Relaxed surfaces of NaFSr4O4 (I4/m)

Miller indices refer to the conventional cell with roughly a = 8.1 Å, c = 5.1 Å. A slab's termination, or an adsorbate's site, needn't be the most stable one. Unless it was free, the lattice is the bulk crystal's, which may come from another functional.

A (310) slab (4 F, 4 Na, 16 O and 16 Sr atoms), relaxed in r2SCAN:
40
Lattice="5.1046 0 0 2.5523 12.7894 0 0 0 23.2368" pbc="T T F"
Sr 2.552 5.17 7.73
Sr 2.552 10.223 7.715
O 5.105 5.154 7.847
O 5.105 10.246 7.829
Sr 5.105 12.716 7.82
F 2.552 2.565 7.883
O 2.552 7.688 7.873
Sr 5.105 7.721 7.856
O 2.552 12.695 7.85
Na 5.105 2.584 7.976
O 2.552 5.109 10.2
O 2.552 0.057 10.28
Sr 5.105 0.077 10.282
Sr 5.105 5.079 10.265
O 5.105 7.642 10.335
F 2.552 10.222 10.287
Na 5.105 10.221 10.258
Sr 2.552 2.618 10.442
O 5.105 2.574 10.409
Sr 2.552 7.593 10.386
Sr 5.105 12.729 12.795
O 2.552 12.774 12.828
O 2.552 7.705 12.902
Sr 5.105 7.755 12.851
O 2.552 2.501 12.957
Sr 5.105 2.481 12.955
Na 2.552 5.126 12.979
F 5.105 5.125 12.95
O 5.105 10.239 13.037
Sr 2.552 10.268 12.971
Na 2.552 12.763 15.261
Sr 2.552 2.631 15.417
O 5.105 2.652 15.386
O 2.552 5.101 15.408
Sr 2.552 7.626 15.381
O 5.105 7.659 15.363
O 2.552 10.193 15.39
F 5.105 12.782 15.354
Sr 5.105 5.125 15.522
Sr 5.105 10.177 15.506

A (001) slab (4 F, 4 Na, 16 O and 16 Sr atoms), relaxed in r2SCAN:
40
Lattice="8.0888 0 0 0 8.0888 0 0 0 23.0569" pbc="T T F"
F 0 0 7.68
Sr 5.555 0.924 7.72
Sr 0.924 2.534 7.72
Na 4.044 4.044 7.738
Sr 7.165 5.555 7.72
Sr 2.534 7.165 7.72
O 3.193 1.537 7.799
O 6.551 3.193 7.799
O 1.537 4.896 7.799
O 4.896 6.551 7.799
Na 0 0 10.175
O 5.61 0.84 10.203
O 0.84 2.479 10.203
O 7.249 5.61 10.203
O 2.479 7.249 10.203
Sr 3.154 1.557 10.264
Sr 6.531 3.154 10.264
F 4.044 4.044 10.318
Sr 1.557 4.935 10.264
Sr 4.935 6.531 10.264
F 0 0 12.739
Sr 5.602 0.89 12.793
Sr 0.89 2.487 12.793
Sr 7.198 5.602 12.793
Sr 2.487 7.198 12.793
O 3.205 1.566 12.854
O 6.523 3.205 12.854
Na 4.044 4.044 12.882
O 1.566 4.884 12.854
O 4.884 6.523 12.854
Na 0 0 15.319
O 5.582 0.851 15.258
Sr 3.121 1.511 15.337
O 0.851 2.507 15.258
Sr 6.578 3.121 15.337
Sr 1.511 4.968 15.337
O 7.237 5.582 15.258
Sr 4.968 6.578 15.337
O 2.507 7.237 15.258
F 4.044 4.044 15.377

A (100) slab (6 F, 6 Na, 24 O and 24 Sr atoms), relaxed in r2SCAN:
60
Lattice="5.1046 0 0 0 16.1775 0 0 0 27.5331" pbc="T T F"
F 2.552 15.998 7.88
Na 0 15.857 8.024
O 0 5.421 8.629
Sr 2.552 5.444 8.59
O 0 13.685 8.693
Sr 2.552 13.67 8.658
Sr 0 11.33 9.302
Sr 0 3.19 9.371
O 2.552 11.383 9.402
O 2.552 3.274 9.484
O 0 0.802 10.134
Sr 2.552 0.889 10.14
O 0 9.071 10.24
Sr 2.552 9.097 10.194
Sr 0 6.637 10.718
O 2.552 6.608 10.731
Sr 0 14.597 10.968
O 2.552 14.578 10.952
F 0 4.023 11.737
Na 2.552 3.996 11.759
F 0 12.141 11.781
Na 2.552 12.162 11.776
Sr 0 1.543 12.642
O 2.552 1.542 12.602
Sr 0 9.663 12.647
O 2.552 9.651 12.564
Sr 2.552 7.192 13.19
O 0 7.249 13.253
O 0 15.349 13.404
Sr 2.552 15.287 13.352
O 2.552 4.873 14.129
Sr 0 4.935 14.181
Sr 0 13.03 14.343
O 2.552 12.973 14.28
O 0 2.503 14.931
Sr 2.552 2.501 14.891
Sr 2.552 10.558 14.886
O 0 10.571 14.969
Na 0 0.048 15.774
F 2.552 0.021 15.797
Na 0 8.06 15.757
F 2.552 8.081 15.752
O 0 5.644 16.582
Sr 2.552 5.625 16.565
O 0 13.614 16.802
Sr 2.552 13.585 16.815
Sr 0 11.125 17.339
O 2.552 11.151 17.293
Sr 0 3.155 17.393
O 2.552 3.242 17.4
O 0 0.771 18.049
O 0 8.839 18.131
Sr 2.552 0.854 18.163
Sr 2.552 8.892 18.232
O 2.552 6.537 18.841
Sr 0 6.552 18.875
Sr 0 14.778 18.944
O 2.552 14.801 18.904
Na 2.552 4.365 19.509
F 0 4.224 19.653

A (110) slab (3 F, 3 Na, 12 O and 12 Sr atoms), relaxed in r2SCAN with the first 14 atoms held:
30
Lattice="5.1046 0 0 2.5523 5.7196 0 0 0 31.4274" pbc="T T F"
Sr 2.552 3.334 12.288
O 5.105 3.384 12.259
F 0 0 13.42
Na 2.552 0 13.42
O 2.552 2.335 14.58
Sr 5.105 2.385 14.551
Sr 2.552 4.588 15.805
O 5.105 4.559 15.755
Sr 2.552 1.131 16.754
O 5.105 1.161 16.804
Sr 5.105 3.334 18.008
O 2.552 3.384 17.979
Na 0 0 19.139
F 2.552 0 19.139
F 2.552 0.12 7.849
Na 5.105 0.206 8.013
Sr 2.552 2.317 8.869
O 5.105 2.256 8.971
O 2.552 4.541 9.965
Sr 5.105 4.531 9.986
Sr 5.105 1.11 11.093
O 2.552 1.178 11.062
O 5.105 2.268 20.277
Sr 2.552 2.351 20.264
O 2.552 4.403 21.698
Sr 5.105 4.499 21.675
O 2.552 1.136 22.431
Sr 5.105 1.074 22.418
O 5.105 3.125 23.647
Sr 2.552 3.087 23.762
